Relaxed structures from a DFT study of Sn on Ga's site in GaAs (F-43m)

They can include metastable forms and reference structures, such as a clean host or a free molecule. Learned potentials proposed many of the starting structures, and made any amorphous part.

A periodic cell (As128Ga127Sn, charge +1), relaxed in HSE06:
256
Lattice="-11.3671 11.3671 11.3671 11.3671 -11.3671 11.3671 11.3671 11.3671 -11.3671" pbc="T T T"
Ga 11.34 8.487 -8.487
Ga 8.487 11.34 -8.487
As 7.101 7.102 -7.102
As 12.793 7.091 -7.091
As 9.944 9.944 -7.09
As 7.09 12.794 -7.091
Ga 5.68 5.681 -5.68
Ga 11.363 5.674 -5.674
Ga 8.517 8.517 -5.672
Ga 5.673 11.363 -5.674
As 7.106 4.263 -4.263
As 12.788 4.259 -4.258
As 4.263 7.107 -4.263
As 9.946 7.102 -4.259
As 7.102 9.946 -4.259
As 4.258 12.788 -4.259
Ga 5.691 2.842 -2.841
Ga 11.365 2.84 -2.839
Ga 17.039 2.85 -2.85
Ga 2.841 5.692 -2.841
Ga 8.525 5.682 -2.838
Ga 14.205 5.685 -2.842
Ga 5.682 8.525 -2.838
Ga 11.365 8.524 -2.838
Ga 2.839 11.366 -2.839
Ga 8.524 11.365 -2.838
Ga 5.685 14.206 -2.842
Ga 2.849 17.04 -2.85
As 1.499 1.5 -1.499
As 7.109 1.422 -1.421
As 12.786 1.42 -1.42
As 18.457 1.423 -1.423
As 4.276 4.276 -1.426
As 9.946 4.262 -1.42
As 15.626 4.265 -1.421
As 1.421 7.11 -1.422
As 7.108 7.108 -1.421
As 12.787 7.105 -1.42
As 4.262 9.947 -1.42
As 9.946 9.947 -1.42
As 1.42 12.787 -1.42
As 7.104 12.787 -1.42
As 4.264 15.626 -1.421
As 1.422 18.457 -1.423
Sn 0 0 0
Ga 5.697 0 0
Ga 11.367 0 0
Ga 17.036 0 0
Ga 8.529 2.843 0.002
Ga 14.205 2.843 -0.002
Ga 2.879 2.88 0.027
Ga -0.001 5.698 0
Ga 5.693 5.693 0.004
Ga 11.367 5.684 0
Ga 2.842 8.529 0.002
Ga 8.527 8.527 0.001
Ga -0.001 11.367 0
Ga 5.683 11.367 0
Ga 2.843 14.205 -0.002
Ga 0 17.036 0
As 7.109 -1.422 1.422
As 12.786 -1.42 1.42
As 18.457 -1.423 1.423
As 4.276 1.423 1.423
As 9.947 1.42 1.42
As 15.624 1.422 1.422
As 1.422 4.277 1.423
As 7.107 4.265 1.421
As 12.787 4.263 1.42
As -1.422 7.11 1.422
As 4.264 7.108 1.421
As 9.946 7.105 1.42
As 1.42 9.947 1.42
As 7.104 9.947 1.42
As -1.421 12.787 1.42
As 4.262 12.787 1.42
As 1.421 15.624 1.422
As -1.423 18.457 1.423
As 1.499 -1.5 1.5
As -1.5 1.5 1.5
Ga 5.691 -2.842 2.842
Ga 11.365 -2.839 2.84
Ga 8.529 0.002 2.843
Ga 14.205 -0.002 2.843
Ga 11.368 2.84 2.84
Ga 17.042 2.842 2.842
Ga -2.842 5.692 2.842
Ga 8.528 5.685 2.842
Ga 14.208 5.682 2.839
Ga 0.001 8.529 2.843
Ga 5.685 8.529 2.842
Ga 11.368 8.524 2.838
Ga -2.84 11.366 2.84
Ga 2.839 11.368 2.84
Ga 8.524 11.369 2.838
Ga -0.002 14.205 2.843
Ga 5.682 14.209 2.839
Ga 2.841 17.042 2.842
Ga 17.039 -2.85 2.85
Ga 2.879 0.027 2.88
Ga 0.026 2.88 2.88
Ga 5.694 2.85 2.85
Ga 2.849 5.695 2.85
Ga -2.85 17.04 2.85
As 7.106 -4.263 4.263
As 12.788 -4.259 4.259
As 4.276 -1.426 4.276
As 9.946 -1.42 4.263
As 15.626 -1.421 4.265
As 1.422 1.423 4.277
As 7.107 1.421 4.265
As 12.787 1.42 4.262
As -1.427 4.276 4.276
As 4.265 4.265 4.265
As 9.946 4.259 4.259
As 15.627 4.263 4.263
As -4.264 7.107 4.263
As 1.42 7.108 4.265
As 7.104 7.104 4.261
As 12.787 7.102 4.259
As -1.421 9.947 4.263
As 4.258 9.946 4.259
As 9.945 9.945 4.258
As -4.259 12.788 4.259
As 1.42 12.787 4.263
As 7.102 12.788 4.259
As -1.421 15.626 4.265
As 4.263 15.628 4.263
Ga 5.68 -5.681 5.681
Ga 11.363 -5.674 5.674
Ga 2.841 -2.842 5.692
Ga 8.525 -2.838 5.682
Ga 14.205 -2.842 5.685
Ga -0.001 0 5.698
Ga 5.693 0.004 5.693
Ga 11.367 0 5.684
Ga -2.842 2.842 5.692
Ga 8.528 2.842 5.685
Ga 14.208 2.839 5.682
Ga 2.849 2.85 5.695
Ga -5.681 5.681 5.681
Ga 0.003 5.693 5.693
Ga 5.686 5.687 5.687
Ga 11.371 5.674 5.674
Ga -2.839 8.525 5.682
Ga 2.841 8.529 5.685
Ga 8.525 8.526 5.675
Ga -5.674 11.363 5.674
Ga 0 11.367 5.684
Ga 5.673 11.371 5.674
Ga -2.842 14.206 5.685
Ga 2.838 14.209 5.682
As 7.102 -7.102 7.102
As 12.793 -7.091 7.091
As 4.263 -4.263 7.107
As 9.946 -4.259 7.102
As 1.421 -1.422 7.11
As 7.108 -1.421 7.108
As 12.787 -1.42 7.105
As -1.422 1.422 7.11
As 4.264 1.421 7.108
As 9.946 1.42 7.105
As -4.264 4.263 7.107
As 1.42 4.265 7.108
As 7.104 4.261 7.104
As 12.787 4.259 7.102
As -7.102 7.102 7.102
As -1.422 7.109 7.109
As 4.26 7.104 7.104
As 9.94 7.091 7.091
As -4.26 9.946 7.103
As 1.42 9.947 7.105
As 7.091 9.941 7.091
As -7.092 12.794 7.091
As -1.421 12.787 7.105
As 4.259 12.788 7.103
Ga 11.34 -8.487 8.487
Ga 8.517 -5.672 8.517
Ga 5.682 -2.838 8.525
Ga 11.365 -2.838 8.524
Ga 2.842 0.002 8.529
Ga 8.527 0.001 8.528
Ga 0.001 2.843 8.529
Ga 5.684 2.842 8.529
Ga 11.368 2.838 8.524
Ga -2.839 5.682 8.525
Ga 2.841 5.685 8.529
Ga 8.525 5.675 8.526
Ga -5.673 8.517 8.517
Ga 0.001 8.528 8.528
Ga 5.675 8.526 8.526
Ga 11.393 8.487 8.487
Ga -8.488 11.34 8.487
Ga -2.838 11.365 8.524
Ga 2.838 11.369 8.524
Ga 8.487 11.394 8.487
As 9.944 -7.09 9.944
As 7.102 -4.259 9.947
As 4.262 -1.42 9.947
As 9.946 -1.42 9.947
As 1.42 1.42 9.947
As 7.104 1.42 9.947
As -1.421 4.262 9.947
As 4.258 4.259 9.946
As 9.945 4.258 9.946
As -4.26 7.102 9.947
As 1.42 7.105 9.947
As 7.091 7.091 9.941
As -7.091 9.944 9.944
As -1.42 9.947 9.947
As 4.257 9.946 9.946
As 9.867 9.867 9.868
Ga 8.487 -8.487 11.341
Ga -8.487 8.487 11.341
Ga 5.673 -5.674 11.363
Ga 2.839 -2.839 11.366
Ga 8.524 -2.838 11.366
Ga -0.001 0 11.367
Ga 5.683 0 11.367
Ga -2.84 2.84 11.366
Ga 2.839 2.84 11.368
Ga 8.524 2.838 11.369
Ga -5.674 5.674 11.363
Ga 0 5.684 11.367
Ga 5.673 5.674 11.371
Ga -2.838 8.524 11.366
Ga 2.837 8.524 11.369
Ga 8.487 8.487 11.394
As 7.09 -7.091 12.794
As 4.258 -4.258 12.788
As 1.42 -1.42 12.787
As 7.104 -1.42 12.787
As -1.421 1.42 12.787
As 4.262 1.42 12.787
As -4.259 4.259 12.788
As 1.42 4.263 12.787
As 7.102 4.259 12.788
As -7.091 7.091 12.794
As -1.421 7.105 12.787
As 4.259 7.102 12.788
Ga 5.684 -2.842 14.206
Ga 2.842 -0.002 14.205
Ga -0.002 2.843 14.205
Ga 5.682 2.839 14.209
Ga -2.842 5.685 14.206
Ga 2.838 5.682 14.209
As 4.264 -1.421 15.626
As 1.421 1.422 15.625
As -1.421 4.265 15.626
As 4.263 4.263 15.628
Ga 2.849 -2.85 17.04
Ga 0 0 17.036
Ga -2.85 2.85 17.04
Ga 2.841 2.842 17.043
As 1.422 -1.423 18.458
As -1.423 1.423 18.458

A periodic cell (As128Ga127Sn, charge +1), relaxed in DD-r2SCAN (8.6% exact exchange):
256
Lattice="-11.3151 11.3151 11.3151 11.3151 -11.3151 11.3151 11.3151 11.3151 -11.3151" pbc="T T T"
Ga 11.288 8.447 -8.447
Ga 8.446 11.289 -8.447
As 7.068 7.069 -7.069
As 12.734 7.057 -7.057
As 9.897 9.899 -7.058
As 7.056 12.735 -7.057
Ga 5.654 5.655 -5.654
Ga 11.31 5.647 -5.647
Ga 8.477 8.478 -5.646
Ga 5.646 11.311 -5.647
As 7.073 4.244 -4.243
As 12.728 4.239 -4.238
As 4.243 7.074 -4.243
As 9.9 7.07 -4.239
As 7.069 9.901 -4.239
As 4.238 12.73 -4.238
Ga 5.665 2.829 -2.828
Ga 11.313 2.826 -2.826
Ga 16.961 2.837 -2.836
Ga 2.828 5.666 -2.828
Ga 8.485 5.656 -2.825
Ga 14.139 5.659 -2.828
Ga 5.655 8.486 -2.825
Ga 11.312 8.485 -2.825
Ga 2.825 11.314 -2.826
Ga 8.484 11.313 -2.825
Ga 5.658 14.14 -2.828
Ga 2.836 16.962 -2.836
As 1.495 1.496 -1.496
As 7.076 1.415 -1.415
As 12.727 1.414 -1.413
As 18.372 1.416 -1.416
As 9.9 4.243 -1.413
As 15.554 4.245 -1.414
As 4.256 4.258 -1.42
As 1.414 7.077 -1.415
As 7.075 7.076 -1.414
As 12.728 7.072 -1.413
As 4.242 9.901 -1.413
As 9.9 9.901 -1.413
As 1.412 12.728 -1.413
As 7.071 12.729 -1.413
As 4.244 15.555 -1.414
As 1.415 18.373 -1.416
Sn -0.001 0 0
Ga 5.671 0 0
Ga 11.314 0 0
Ga 16.957 0 0
Ga 8.489 2.83 0.002
Ga 14.139 2.83 -0.001
Ga 2.867 2.868 0.026
Ga -0.001 5.672 0
Ga 5.667 5.668 0.004
Ga 11.314 5.658 0
Ga 2.829 8.49 0.002
Ga 8.488 8.489 0.002
Ga -0.001 11.315 0
Ga 5.656 11.315 0
Ga 2.829 14.14 -0.001
Ga -0.001 16.958 0
As 7.076 -1.415 1.416
As 12.727 -1.414 1.414
As 18.372 -1.416 1.417
As 4.256 1.416 1.417
As 9.901 1.414 1.414
As 15.552 1.415 1.416
As 7.074 4.245 1.415
As 12.728 4.243 1.414
As 1.415 4.257 1.417
As -1.416 7.077 1.416
As 4.244 7.075 1.415
As 9.9 7.072 1.414
As 1.413 9.902 1.414
As 7.071 9.901 1.414
As -1.415 12.728 1.414
As 4.242 12.729 1.414
As 1.414 15.553 1.415
As -1.418 18.373 1.417
As 1.495 -1.496 1.497
As -1.497 1.496 1.497
Ga 5.665 -2.829 2.829
Ga 11.313 -2.826 2.827
Ga 16.961 -2.837 2.837
Ga 8.489 0.002 2.83
Ga 14.139 -0.002 2.83
Ga 5.667 2.837 2.837
Ga 11.315 2.826 2.827
Ga 16.963 2.829 2.829
Ga -2.83 5.666 2.829
Ga 2.836 5.668 2.837
Ga 8.488 5.659 2.829
Ga 14.143 5.656 2.826
Ga 0.001 8.49 2.83
Ga 5.658 8.49 2.829
Ga 11.316 8.485 2.825
Ga -2.827 11.314 2.827
Ga 2.825 11.316 2.827
Ga 8.484 11.317 2.825
Ga -0.003 14.14 2.83
Ga 5.655 14.144 2.826
Ga -2.838 16.962 2.837
Ga 2.828 16.964 2.829
Ga 2.867 0.026 2.868
Ga 0.025 2.868 2.868
As 7.073 -4.244 4.244
As 12.728 -4.239 4.239
As 9.9 -1.414 4.243
As 15.553 -1.414 4.246
As 7.074 1.414 4.246
As 12.728 1.414 4.243
As 4.244 4.246 4.246
As 9.899 4.239 4.239
As 15.555 4.244 4.244
As -4.245 7.074 4.244
As 1.413 7.075 4.246
As 7.07 7.071 4.241
As 12.728 7.07 4.24
As -1.415 9.901 4.243
As 4.238 9.9 4.239
As 9.899 9.9 4.239
As -4.24 12.73 4.239
As 1.413 12.729 4.243
As 7.069 12.729 4.24
As -1.415 15.555 4.246
As 4.243 15.556 4.244
As 4.256 -1.42 4.258
As 1.415 1.416 4.257
As -1.421 4.258 4.258
Ga 11.31 -5.647 5.648
Ga 11.318 5.647 5.648
Ga 8.485 8.486 5.649
Ga -5.648 11.311 5.648
Ga 5.646 11.319 5.648
Ga 5.654 -5.655 5.655
Ga 2.828 -2.829 5.666
Ga 8.485 -2.825 5.657
Ga 14.139 -2.829 5.659
Ga -0.001 0 5.672
Ga 5.667 0.004 5.668
Ga 11.314 0 5.658
Ga -2.83 2.829 5.666
Ga 2.836 2.837 5.669
Ga 8.488 2.829 5.659
Ga 14.143 2.825 5.657
Ga -5.656 5.655 5.655
Ga 0.003 5.668 5.668
Ga 5.659 5.66 5.661
Ga -2.827 8.486 5.657
Ga 2.828 8.49 5.659
Ga -0.001 11.315 5.658
Ga -2.83 14.141 5.659
Ga 2.824 14.144 5.656
As 7.068 -7.07 7.07
As 12.734 -7.057 7.058
As 4.243 -4.244 7.075
As 9.9 -4.24 7.07
As 1.414 -1.415 7.077
As 7.075 -1.415 7.077
As 12.728 -1.414 7.073
As -1.416 1.415 7.077
As 4.244 1.414 7.076
As 9.9 1.414 7.073
As -4.245 4.244 7.075
As 1.413 4.245 7.076
As 7.07 4.241 7.072
As 12.728 4.24 7.07
As -7.071 7.069 7.07
As -1.416 7.076 7.077
As 4.24 7.071 7.072
As 9.894 7.057 7.058
As -4.241 9.901 7.07
As 1.413 9.901 7.073
As 7.056 9.895 7.058
As -7.059 12.735 7.058
As -1.415 12.729 7.073
As 4.238 12.729 7.07
Ga 11.288 -8.447 8.447
Ga 11.34 8.447 8.447
Ga -8.448 11.289 8.447
Ga 8.446 11.341 8.447
Ga 8.477 -5.647 8.479
Ga 5.655 -2.825 8.487
Ga 11.312 -2.825 8.486
Ga 2.829 0.002 8.49
Ga 8.488 0.001 8.489
Ga 0.001 2.83 8.49
Ga 5.658 2.829 8.49
Ga 11.316 2.825 8.486
Ga 8.485 5.649 8.487
Ga -2.827 5.656 8.487
Ga 2.828 5.659 8.49
Ga -5.648 8.478 8.479
Ga 0 8.489 8.489
Ga 5.648 8.486 8.487
Ga -2.826 11.313 8.486
Ga 2.824 11.317 8.486
As 9.818 9.819 9.819
As 9.897 -7.058 9.899
As 7.069 -4.24 9.901
As 4.242 -1.414 9.902
As 9.9 -1.413 9.902
As 1.413 1.414 9.902
As 7.071 1.414 9.902
As -1.415 4.243 9.902
As 4.238 4.239 9.901
As 9.899 4.238 9.9
As -4.241 7.07 9.901
As 1.413 7.072 9.902
As 7.056 7.057 9.895
As -7.059 9.899 9.899
As -1.415 9.901 9.902
As 4.237 9.9 9.9
Ga 8.446 -8.447 11.289
Ga 5.646 -5.647 11.311
Ga 2.825 -2.826 11.314
Ga 8.484 -2.825 11.314
Ga -0.001 0 11.315
Ga 5.656 0 11.315
Ga -2.827 2.826 11.314
Ga 2.825 2.826 11.317
Ga 8.484 2.825 11.317
Ga -5.648 5.647 11.311
Ga 5.646 5.647 11.319
Ga -0.001 5.658 11.315
Ga -8.448 8.447 11.289
Ga 8.446 8.447 11.341
Ga -2.826 8.485 11.314
Ga 2.824 8.485 11.317
As 7.056 -7.057 12.735
As 4.238 -4.239 12.73
As 1.412 -1.414 12.729
As 7.071 -1.414 12.729
As -1.415 1.414 12.729
As 4.242 1.414 12.729
As -4.24 4.239 12.73
As 1.413 4.243 12.729
As 7.069 4.24 12.73
As -7.059 7.057 12.735
As -1.415 7.072 12.729
As 4.238 7.07 12.73
Ga 5.658 -2.829 14.141
Ga 2.829 -0.002 14.14
Ga -0.003 2.83 14.14
Ga 5.655 2.825 14.144
Ga -2.83 5.659 14.141
Ga 2.824 5.656 14.144
As 4.244 -1.414 15.555
As 1.414 1.415 15.554
As -1.415 4.245 15.555
As 4.243 4.244 15.556
Ga 2.836 -2.837 16.962
Ga -0.001 0 16.959
Ga -2.838 2.837 16.962
Ga 2.828 2.829 16.964
As 1.415 -1.416 18.374
As -1.418 1.416 18.374

A periodic cell (As128Ga127Sn, charge +1), relaxed in r2SCAN:
256
Lattice="-11.3357 11.3357 11.3357 11.3357 -11.3357 11.3357 11.3357 11.3357 -11.3357" pbc="T T T"
Ga 11.308 8.462 -8.462
Ga 8.461 11.309 -8.462
As 7.081 7.082 -7.082
As 12.757 7.07 -7.069
As 9.916 9.916 -7.07
As 7.069 12.758 -7.069
Ga 5.664 5.665 -5.665
Ga 11.33 5.657 -5.657
Ga 8.493 8.493 -5.656
Ga 5.656 11.331 -5.657
As 7.086 4.252 -4.251
As 4.25 7.087 -4.251
As 12.752 4.246 -4.246
As 9.918 7.083 -4.247
As 7.081 9.919 -4.247
As 4.245 12.753 -4.246
Ga 5.675 2.834 -2.833
Ga 11.333 2.832 -2.831
Ga 16.991 2.842 -2.841
Ga 2.833 5.676 -2.833
Ga 8.501 5.667 -2.83
Ga 14.165 5.669 -2.833
Ga 5.665 8.502 -2.83
Ga 11.333 8.501 -2.83
Ga 2.83 11.334 -2.831
Ga 8.5 11.334 -2.83
Ga 5.668 14.166 -2.833
Ga 2.841 16.993 -2.842
As 1.499 1.501 -1.5
As 7.089 1.418 -1.417
As 12.751 1.416 -1.416
As 18.405 1.419 -1.419
As 4.264 4.266 -1.422
As 9.918 4.251 -1.416
As 15.582 4.253 -1.416
As 1.416 7.09 -1.417
As 7.088 7.089 -1.417
As 12.751 7.085 -1.416
As 4.249 9.92 -1.416
As 9.918 9.919 -1.416
As 1.415 12.752 -1.416
As 7.084 12.752 -1.416
As 4.252 15.583 -1.417
As 1.418 18.407 -1.419
Sn -0.002 0 0
Ga 5.681 0 0
Ga 11.335 0 0
Ga 16.988 0 0
Ga 8.504 2.835 0.002
Ga 14.165 2.835 -0.001
Ga 2.872 2.874 0.027
Ga -0.001 5.682 0.001
Ga 5.677 5.679 0.005
Ga 11.335 5.668 0
Ga 2.834 8.506 0.002
Ga 8.503 8.504 0.002
Ga -0.001 11.336 0
Ga 5.667 11.336 0
Ga 2.834 14.166 -0.001
Ga -0.001 16.989 0
As 7.089 -1.418 1.418
As 12.751 -1.416 1.416
As 18.406 -1.419 1.419
As 4.264 1.419 1.419
As 9.919 1.416 1.416
As 15.581 1.418 1.418
As 1.418 4.265 1.42
As 7.087 4.253 1.417
As 12.751 4.251 1.417
As -1.419 7.09 1.418
As 4.252 7.089 1.417
As 9.918 7.085 1.417
As 1.415 9.92 1.417
As 7.084 9.92 1.417
As -1.417 12.752 1.416
As 4.249 12.752 1.417
As 1.417 15.582 1.418
As -1.42 18.406 1.419
As 1.5 -1.501 1.501
As -1.502 1.501 1.501
Ga 5.675 -2.834 2.834
Ga 11.333 -2.832 2.832
Ga 16.992 -2.842 2.842
Ga 8.505 0.002 2.835
Ga 14.165 -0.002 2.835
Ga 5.678 2.842 2.842
Ga 11.336 2.831 2.832
Ga 16.994 2.834 2.834
Ga -2.835 5.677 2.835
Ga 2.841 5.679 2.843
Ga 8.504 5.669 2.834
Ga 14.168 5.666 2.831
Ga 0 8.506 2.836
Ga 5.668 8.505 2.834
Ga 11.336 8.501 2.831
Ga -2.833 11.334 2.832
Ga 2.83 11.337 2.832
Ga 8.499 11.337 2.831
Ga -0.003 14.166 2.835
Ga 5.665 14.17 2.831
Ga -2.843 16.992 2.842
Ga 2.833 16.995 2.834
Ga 2.872 0.026 2.874
Ga 0.025 2.874 2.874
As 12.752 -4.247 4.247
As 9.917 4.246 4.246
As 7.083 7.084 4.249
As 12.751 7.083 4.248
As 4.245 9.919 4.247
As 9.917 9.918 4.246
As -4.248 12.753 4.247
As 7.081 12.753 4.248
As 7.086 -4.252 4.252
As 4.265 -1.423 4.266
As 9.919 -1.416 4.251
As 15.582 -1.417 4.253
As 1.418 1.419 4.265
As 7.088 1.417 4.253
As 12.751 1.416 4.251
As -1.424 4.266 4.266
As 4.252 4.253 4.254
As 15.583 4.251 4.252
As -4.253 7.087 4.252
As 1.416 7.089 4.254
As -1.418 9.92 4.251
As 1.415 12.752 4.251
As -1.418 15.583 4.253
As 4.25 15.584 4.252
Ga 5.664 -5.665 5.665
Ga 11.33 -5.657 5.658
Ga 2.833 -2.834 5.677
Ga 8.501 -2.831 5.667
Ga 14.165 -2.834 5.669
Ga -0.001 0 5.682
Ga 5.678 0.004 5.679
Ga 11.335 0 5.668
Ga -2.835 2.834 5.677
Ga 2.841 2.842 5.679
Ga 8.504 2.834 5.669
Ga 14.168 2.83 5.667
Ga -5.666 5.665 5.666
Ga 0.003 5.678 5.679
Ga 5.669 5.671 5.671
Ga 11.339 5.657 5.657
Ga -2.832 8.502 5.667
Ga 2.833 8.505 5.67
Ga 8.5 8.502 5.66
Ga -5.659 11.332 5.658
Ga -0.001 11.336 5.668
Ga 5.656 11.34 5.658
Ga -2.835 14.166 5.67
Ga 2.829 14.17 5.667
As 7.081 -7.082 7.083
As 12.757 -7.07 7.07
As 4.25 -4.251 7.087
As 9.918 -4.247 7.083
As 1.417 -1.418 7.09
As 7.088 -1.417 7.089
As 12.751 -1.416 7.085
As -1.419 1.418 7.09
As 4.252 1.417 7.089
As 9.918 1.416 7.085
As 7.083 4.248 7.084
As 12.751 4.247 7.083
As -4.252 4.251 7.088
As 1.416 4.253 7.089
As -7.083 7.082 7.083
As -1.418 7.089 7.09
As 4.247 7.084 7.084
As 9.912 7.07 7.07
As -4.248 9.919 7.083
As 1.415 9.92 7.085
As 7.068 9.913 7.07
As -7.071 12.758 7.071
As -1.417 12.752 7.085
As 4.246 12.753 7.083
Ga 11.308 -8.462 8.463
Ga 8.492 -5.657 8.494
Ga 5.666 -2.831 8.502
Ga 11.333 -2.83 8.501
Ga 2.834 0.002 8.506
Ga 8.503 0.001 8.504
Ga 0.001 2.835 8.506
Ga 5.668 2.834 8.505
Ga 11.336 2.83 8.501
Ga -2.832 5.666 8.502
Ga 2.833 5.669 8.505
Ga 8.501 5.659 8.502
Ga -5.658 8.494 8.494
Ga 0 8.504 8.505
Ga 5.658 8.502 8.502
Ga 11.36 8.462 8.462
Ga -8.463 11.309 8.463
Ga -2.831 11.334 8.501
Ga 2.829 11.337 8.501
Ga 8.461 11.362 8.462
As 9.833 9.835 9.835
As 9.915 -7.071 9.917
As 7.082 -4.247 9.919
As 4.25 -1.416 9.92
As 9.918 -1.416 9.92
As 1.415 1.416 9.92
As 7.084 1.416 9.92
As 4.245 4.246 9.919
As 9.917 4.246 9.918
As -1.417 4.25 9.92
As -4.248 7.083 9.919
As 1.415 7.085 9.92
As 7.069 7.07 9.913
As -7.072 9.917 9.917
As -1.417 9.919 9.92
As 4.245 9.918 9.918
Ga 8.461 -8.462 11.31
Ga 5.656 -5.657 11.332
Ga 2.83 -2.832 11.335
Ga 8.5 -2.83 11.334
Ga -0.001 0 11.336
Ga 5.667 0 11.336
Ga -2.833 2.831 11.335
Ga 2.83 2.831 11.337
Ga 8.499 2.83 11.337
Ga -5.658 5.657 11.332
Ga -0.001 5.668 11.336
Ga 5.656 5.657 11.34
Ga -8.463 8.462 11.31
Ga -2.831 8.501 11.334
Ga 2.829 8.5 11.338
Ga 8.461 8.462 11.362
As 7.069 -7.07 12.759
As 4.245 -4.246 12.753
As 1.415 -1.416 12.752
As 7.084 -1.416 12.752
As -1.417 1.416 12.752
As 4.249 1.416 12.752
As -4.248 4.246 12.753
As 7.081 4.247 12.753
As 1.415 4.25 12.752
As -7.071 7.07 12.759
As -1.417 7.085 12.752
As 4.246 7.082 12.753
Ga 5.668 -2.834 14.167
Ga 2.834 -0.002 14.166
Ga -0.003 2.835 14.166
Ga 5.665 2.83 14.17
Ga -2.835 5.669 14.167
Ga 2.83 5.666 14.17
As 4.252 -1.417 15.584
As 1.417 1.418 15.582
As -1.418 4.253 15.583
As 4.25 4.251 15.585
Ga 2.841 -2.842 16.993
Ga -0.001 0 16.99
Ga -2.843 2.842 16.993
Ga 2.833 2.834 16.996
As 1.418 -1.419 18.407
As -1.42 1.419 18.407
